Relaxed structures from a DFT study of CH3CH(CH3)NCHC adsorbed on Si-terminated NiSi2(111)

They can include metastable forms and reference structures, such as a clean host or a free molecule. Learned potentials proposed many of the starting structures, and made any amorphous part.

A slab (C5H8NNi36Si72), relaxed in rev-vdW-DF2 with the first 54 atoms held:
122
Lattice="11.5344 0 0 -5.7672 9.9891 0 0 0 27.5" pbc="T T F"
Si 0 2.22 6
Si 3.845 2.22 6
Si 7.69 2.22 6
Si -1.922 5.55 6
Si 1.922 5.55 6
Si 5.767 5.55 6
Si -3.845 8.879 6
Si 0 8.879 6
Si 3.845 8.879 6
Ni 1.922 1.11 6.785
Ni 5.767 1.11 6.785
Ni 9.612 1.11 6.785
Ni 0 4.44 6.785
Ni 3.845 4.44 6.785
Ni 7.69 4.44 6.785
Ni -1.922 7.769 6.785
Ni 1.922 7.769 6.785
Ni 5.767 7.769 6.785
Si 0 0 7.57
Si 3.845 0 7.57
Si 7.69 0 7.57
Si -1.922 3.33 7.57
Si 1.922 3.33 7.57
Si 5.767 3.33 7.57
Si -3.845 6.659 7.57
Si 0 6.659 7.57
Si 3.845 6.659 7.57
Si 1.922 1.11 9.139
Si 5.767 1.11 9.139
Si 9.612 1.11 9.139
Si 0 4.44 9.139
Si 3.845 4.44 9.139
Si 7.69 4.44 9.139
Si -1.922 7.769 9.139
Si 1.922 7.769 9.139
Si 5.767 7.769 9.139
Ni 0 0 9.924
Ni 3.845 0 9.924
Ni 7.69 0 9.924
Ni -1.922 3.33 9.924
Ni 1.922 3.33 9.924
Ni 5.767 3.33 9.924
Ni -3.845 6.659 9.924
Ni 0 6.659 9.924
Ni 3.845 6.659 9.924
Si 0 2.22 10.709
Si 3.845 2.22 10.709
Si 7.69 2.22 10.709
Si -1.922 5.55 10.709
Si 1.922 5.55 10.709
Si 5.767 5.55 10.709
Si -3.845 8.879 10.709
Si 0 8.879 10.709
Si 3.845 8.879 10.709
Si 3.885 0.006 12.279
Si -1.897 3.312 12.279
Si 1.946 3.316 12.273
Si 5.781 3.292 12.279
Si -3.806 6.637 12.279
Si 0.028 6.646 12.279
Si 3.872 6.628 12.273
Si -5.727 9.981 12.273
Si 1.948 9.974 12.264
Ni 5.797 5.496 13.035
Ni -3.784 8.88 13.035
Ni 3.867 8.866 13.03
Ni 0.027 2.204 13.061
Ni 3.847 2.219 13.128
Ni 7.718 2.188 13.07
Ni -1.884 5.527 13.069
Ni 1.95 5.534 13.061
Ni 0.042 8.87 13.07
Si 5.816 7.741 13.726
Si 7.723 4.408 13.838
Si -1.879 7.756 13.838
Si 1.929 1.09 13.924
Si 5.783 1.1 13.876
Si 9.647 1.087 13.86
Si 0.046 4.413 13.869
Si 3.865 4.444 13.924
Si 1.96 7.751 13.86
Si -1.837 5.5 15.45
Si 5.807 5.47 15.418
Si 3.903 8.845 15.357
Si -3.756 8.884 15.418
Si 0.031 2.205 15.455
Si 3.838 2.223 15.531
Si 7.733 2.161 15.455
Si 1.95 5.53 15.455
Si 0.072 8.871 15.455
Ni 5.9 7.692 15.943
Ni 7.763 4.381 16.135
Ni -1.835 7.734 16.136
Ni 9.663 1.034 16.176
Ni 5.77 1.108 16.182
Ni 0.049 4.411 16.179
Ni 2.014 7.763 16.176
Ni 1.893 1.05 16.276
Ni 3.881 4.494 16.276
Si -3.781 6.622 16.769
Si -1.873 3.274 16.906
Si 1.953 3.312 16.949
Si 5.821 3.334 16.923
Si 0.073 6.644 16.906
Si -1.9 9.94 16.923
Si 1.946 9.975 16.918
Si 3.987 6.856 17.061
Si 5.668 9.768 17.061
C 5.355 8.008 17.856
N 7.359 6.848 18.553
C 6.245 7.493 18.85
H -2.439 5.834 19.013
C -3.253 6.312 19.59
H 7.173 4.452 19.78
H -2.173 8.19 19.767
H 6.014 7.627 19.917
C 7.592 5.237 20.427
C -2.651 7.444 20.419
H 6.78 5.663 21.035
H -3.42 7.947 21.025
H 8.32 4.774 21.108
H -1.89 7.039 21.102

A slab (C5H8NNi36Si72), relaxed in rev-vdW-DF2 with the first 54 atoms held:
122
Lattice="11.5344 0 0 -5.7672 9.9891 0 0 0 27.5" pbc="T T F"
Si 0 2.22 6
Si 3.845 2.22 6
Si 7.69 2.22 6
Si -1.922 5.55 6
Si 1.922 5.55 6
Si 5.767 5.55 6
Si -3.845 8.879 6
Si 0 8.879 6
Si 3.845 8.879 6
Ni 1.922 1.11 6.785
Ni 5.767 1.11 6.785
Ni 9.612 1.11 6.785
Ni 0 4.44 6.785
Ni 3.845 4.44 6.785
Ni 7.69 4.44 6.785
Ni -1.922 7.769 6.785
Ni 1.922 7.769 6.785
Ni 5.767 7.769 6.785
Si 0 0 7.57
Si 3.845 0 7.57
Si 7.69 0 7.57
Si -1.922 3.33 7.57
Si 1.922 3.33 7.57
Si 5.767 3.33 7.57
Si -3.845 6.659 7.57
Si 0 6.659 7.57
Si 3.845 6.659 7.57
Si 1.922 1.11 9.139
Si 5.767 1.11 9.139
Si 9.612 1.11 9.139
Si 0 4.44 9.139
Si 3.845 4.44 9.139
Si 7.69 4.44 9.139
Si -1.922 7.769 9.139
Si 1.922 7.769 9.139
Si 5.767 7.769 9.139
Ni 0 0 9.924
Ni 3.845 0 9.924
Ni 7.69 0 9.924
Ni -1.922 3.33 9.924
Ni 1.922 3.33 9.924
Ni 5.767 3.33 9.924
Ni -3.845 6.659 9.924
Ni 0 6.659 9.924
Ni 3.845 6.659 9.924
Si 0 2.22 10.709
Si 3.845 2.22 10.709
Si 7.69 2.22 10.709
Si -1.922 5.55 10.709
Si 1.922 5.55 10.709
Si 5.767 5.55 10.709
Si -3.845 8.879 10.709
Si 0 8.879 10.709
Si 3.845 8.879 10.709
Si -1.899 3.312 12.273
Si 1.952 3.312 12.272
Si 5.797 3.308 12.275
Si -3.819 6.641 12.28
Si 0.029 6.641 12.276
Si 3.877 6.637 12.278
Si -5.737 9.971 12.275
Si -1.884 9.97 12.272
Si 1.958 9.964 12.272
Ni 0.025 2.205 13.044
Ni -3.804 8.868 13.049
Ni 3.874 2.196 13.065
Ni 7.723 2.189 13.065
Ni -1.895 5.532 13.059
Ni 1.954 5.53 13.061
Ni 5.797 5.522 13.063
Ni 0.041 8.859 13.07
Ni 3.883 8.855 13.068
Si 1.947 1.094 13.847
Si 0.032 4.423 13.848
Si 7.724 4.412 13.848
Si -1.891 7.75 13.841
Si 5.797 1.087 13.865
Si 9.648 1.084 13.862
Si 3.872 4.415 13.858
Si 1.967 7.747 13.869
Si 5.814 7.742 13.858
Si 0.033 2.246 15.412
Si 7.742 2.159 15.449
Si 1.976 5.527 15.446
Si 3.914 8.839 15.449
Si -3.794 8.86 15.431
Si 3.873 2.17 15.453
Si -1.868 5.501 15.452
Si 5.805 5.491 15.453
Si 0.048 8.84 15.453
Ni 7.748 4.372 16.144
Ni -1.89 7.723 16.128
Ni 5.852 7.699 16.147
Ni 1.92 1.081 16.15
Ni 5.798 1.064 16.173
Ni 9.68 1.068 16.175
Ni 0.054 4.435 16.16
Ni 3.885 4.389 16.165
Ni 1.988 7.747 16.178
Si -1.862 3.289 16.913
Si 1.951 3.283 16.892
Si 5.821 3.29 16.89
Si 0.035 6.647 16.892
Si 3.889 6.608 16.938
Si 7.718 6.566 16.901
Si -1.911 9.943 16.914
Si 1.974 9.967 16.911
Si 0.016 0.019 17.017
C 6.011 8.514 17.982
N 7.564 6.843 18.654
C 6.838 7.975 18.923
H -2.576 5.398 19.107
C -3.189 6.122 19.676
H -1.622 7.633 19.748
H -4.541 8.454 19.897
H 6.783 4.648 20.012
C -2.24 7.045 20.443
C 7.411 5.337 20.596
H -1.572 6.445 21.078
H -2.787 7.738 21.099
H 6.75 6.021 21.151
H 7.99 4.751 21.325

A slab (C5H8NNi36Si72), relaxed in rev-vdW-DF2 with the first 54 atoms held:
122
Lattice="11.5344 0 0 -5.7672 9.9891 0 0 0 27.5" pbc="T T F"
Si 0 2.22 6
Si 3.845 2.22 6
Si 7.69 2.22 6
Si -1.922 5.55 6
Si 1.922 5.55 6
Si 5.767 5.55 6
Si -3.845 8.879 6
Si 0 8.879 6
Si 3.845 8.879 6
Ni 1.922 1.11 6.785
Ni 5.767 1.11 6.785
Ni 9.612 1.11 6.785
Ni 0 4.44 6.785
Ni 3.845 4.44 6.785
Ni 7.69 4.44 6.785
Ni -1.922 7.769 6.785
Ni 1.922 7.769 6.785
Ni 5.767 7.769 6.785
Si 0 0 7.57
Si 3.845 0 7.57
Si 7.69 0 7.57
Si -1.922 3.33 7.57
Si 1.922 3.33 7.57
Si 5.767 3.33 7.57
Si -3.845 6.659 7.57
Si 0 6.659 7.57
Si 3.845 6.659 7.57
Si 1.922 1.11 9.139
Si 5.767 1.11 9.139
Si 9.612 1.11 9.139
Si 0 4.44 9.139
Si 3.845 4.44 9.139
Si 7.69 4.44 9.139
Si -1.922 7.769 9.139
Si 1.922 7.769 9.139
Si 5.767 7.769 9.139
Ni 0 0 9.924
Ni 3.845 0 9.924
Ni 7.69 0 9.924
Ni -1.922 3.33 9.924
Ni 1.922 3.33 9.924
Ni 5.767 3.33 9.924
Ni -3.845 6.659 9.924
Ni 0 6.659 9.924
Ni 3.845 6.659 9.924
Si 0 2.22 10.709
Si 3.845 2.22 10.709
Si 7.69 2.22 10.709
Si -1.922 5.55 10.709
Si 1.922 5.55 10.709
Si 5.767 5.55 10.709
Si -3.845 8.879 10.709
Si 0 8.879 10.709
Si 3.845 8.879 10.709
Si -1.891 3.298 12.272
Si 1.961 3.308 12.279
Si 5.793 3.317 12.279
Si -3.821 6.644 12.266
Si 0.043 6.651 12.273
Si 3.882 6.665 12.278
Si -1.899 9.973 12.279
Si 1.946 9.976 12.271
Si 5.781 9.954 12.278
Ni 0.032 2.168 13.039
Ni -1.893 5.534 13.03
Ni 1.983 5.55 13.038
Ni 3.882 2.198 13.069
Ni 7.719 2.204 13.056
Ni 5.802 5.539 13.072
Ni -3.82 8.85 13.069
Ni 0.029 8.865 13.058
Ni 3.845 8.879 13.126
Si 0.056 4.409 13.745
Si 7.727 4.423 13.849
Si -1.889 7.748 13.847
Si 1.956 1.081 13.852
Si 5.811 1.087 13.865
Si 9.636 1.116 13.922
Si 3.882 4.423 13.857
Si 1.928 7.746 13.923
Si 5.78 7.76 13.873
Si 0.05 2.146 15.428
Si 7.723 2.2 15.443
Si -1.855 5.516 15.351
Si 2.012 5.548 15.429
Si 0.031 8.87 15.446
Si 3.916 2.173 15.454
Si 5.827 5.542 15.455
Si -3.809 8.823 15.452
Si 3.831 8.882 15.527
Ni 0.152 4.356 15.972
Ni 1.993 1.05 16.157
Ni 5.816 1.087 16.171
Ni 3.918 4.398 16.162
Ni 7.783 4.439 16.159
Ni -1.875 7.698 16.157
Ni 5.761 7.765 16.178
Ni 9.649 1.168 16.272
Ni 1.888 7.713 16.274
Si 1.982 3.272 16.886
Si 5.857 3.318 16.875
Si -3.823 6.65 16.911
Si 3.859 6.609 16.932
Si -1.866 9.927 16.896
Si -5.724 9.988 16.911
Si 1.951 9.975 16.946
Si -0.107 6.46 17.047
Si -1.787 3.533 17.05
C -0.437 4.723 17.849
N 1.49 3.506 18.691
H 3.97 2.208 18.902
C 0.394 4.219 18.888
H 1.826 0.836 19.386
H 4.087 3.884 19.508
C 3.677 2.887 19.719
C 2.168 2.924 19.889
H 0.126 4.41 19.94
C 1.588 1.543 20.194
H 0.494 1.585 20.303
H 4.138 2.505 20.642
H 1.925 3.606 20.723
H 2.02 1.158 21.13

A slab (C5H8NNi36Si72), relaxed in rev-vdW-DF2 with the first 54 atoms held:
122
Lattice="11.5344 0 0 -5.7672 9.9891 0 0 0 27.5" pbc="T T F"
Si 0 2.22 6
Si 3.845 2.22 6
Si 7.69 2.22 6
Si -1.922 5.55 6
Si 1.922 5.55 6
Si 5.767 5.55 6
Si -3.845 8.879 6
Si 0 8.879 6
Si 3.845 8.879 6
Ni 1.922 1.11 6.785
Ni 5.767 1.11 6.785
Ni 9.612 1.11 6.785
Ni 0 4.44 6.785
Ni 3.845 4.44 6.785
Ni 7.69 4.44 6.785
Ni -1.922 7.769 6.785
Ni 1.922 7.769 6.785
Ni 5.767 7.769 6.785
Si 0 0 7.57
Si 3.845 0 7.57
Si 7.69 0 7.57
Si -1.922 3.33 7.57
Si 1.922 3.33 7.57
Si 5.767 3.33 7.57
Si -3.845 6.659 7.57
Si 0 6.659 7.57
Si 3.845 6.659 7.57
Si 1.922 1.11 9.139
Si 5.767 1.11 9.139
Si 9.612 1.11 9.139
Si 0 4.44 9.139
Si 3.845 4.44 9.139
Si 7.69 4.44 9.139
Si -1.922 7.769 9.139
Si 1.922 7.769 9.139
Si 5.767 7.769 9.139
Ni 0 0 9.924
Ni 3.845 0 9.924
Ni 7.69 0 9.924
Ni -1.922 3.33 9.924
Ni 1.922 3.33 9.924
Ni 5.767 3.33 9.924
Ni -3.845 6.659 9.924
Ni 0 6.659 9.924
Ni 3.845 6.659 9.924
Si 0 2.22 10.709
Si 3.845 2.22 10.709
Si 7.69 2.22 10.709
Si -1.922 5.55 10.709
Si 1.922 5.55 10.709
Si 5.767 5.55 10.709
Si -3.845 8.879 10.709
Si 0 8.879 10.709
Si 3.845 8.879 10.709
Si -1.888 3.317 12.277
Si 1.953 3.31 12.272
Si 5.799 3.314 12.276
Si -3.811 6.637 12.28
Si 0.033 6.643 12.275
Si 3.876 6.647 12.272
Si -5.733 9.969 12.276
Si -1.887 9.963 12.273
Si 1.959 9.978 12.275
Ni 3.877 2.193 13.042
Ni 0.034 2.201 13.06
Ni 7.725 2.211 13.066
Ni -1.881 5.534 13.066
Ni 1.959 5.528 13.062
Ni 5.793 5.536 13.052
Ni -3.808 8.854 13.059
Ni 0.043 8.864 13.064
Ni 3.882 8.863 13.071
Si 1.954 1.082 13.846
Si 5.808 1.094 13.849
Si 3.882 4.412 13.842
Si 9.644 1.098 13.86
Si 0.04 4.417 13.855
Si 7.727 4.436 13.868
Si 1.964 7.745 13.86
Si 5.811 7.743 13.862
Si -1.881 7.751 13.86
Si 3.852 2.147 15.406
Si 0.045 2.192 15.44
Si 7.741 2.217 15.444
Si 2.002 5.508 15.448
Si 5.813 5.515 15.44
Si 0.078 8.862 15.443
Si -1.849 5.53 15.462
Si 3.915 8.841 15.454
Si -3.777 8.851 15.459
Ni 3.917 4.362 16.143
Ni 1.95 1.067 16.156
Ni 5.825 1.095 16.158
Ni 9.651 1.087 16.167
Ni 0.07 4.409 16.163
Ni 7.761 4.471 16.165
Ni 2.004 7.727 16.168
Ni 5.855 7.72 16.162
Ni -1.841 7.762 16.162
Si -1.85 3.302 16.93
Si 1.995 3.29 16.893
Si 0.068 6.633 16.872
Si 3.93 6.599 16.921
Si -5.729 9.945 16.871
Si -1.861 9.983 16.897
Si 1.969 9.955 16.899
Si 5.782 3.234 16.99
Si -3.713 6.646 17.007
C 6.955 4.162 17.971
N 7.684 6.289 18.771
C 7.03 5.096 18.956
H -3.542 9.054 18.974
H -1.44 7.563 19.424
H 6.43 8.558 19.68
C -4.015 8.537 19.826
H 6.537 4.957 19.929
C -3.502 7.109 19.953
C -1.997 7.054 20.225
H -1.647 6.013 20.28
H -3.77 9.11 20.733
H 7.513 6.63 20.801
H -1.764 7.555 21.177
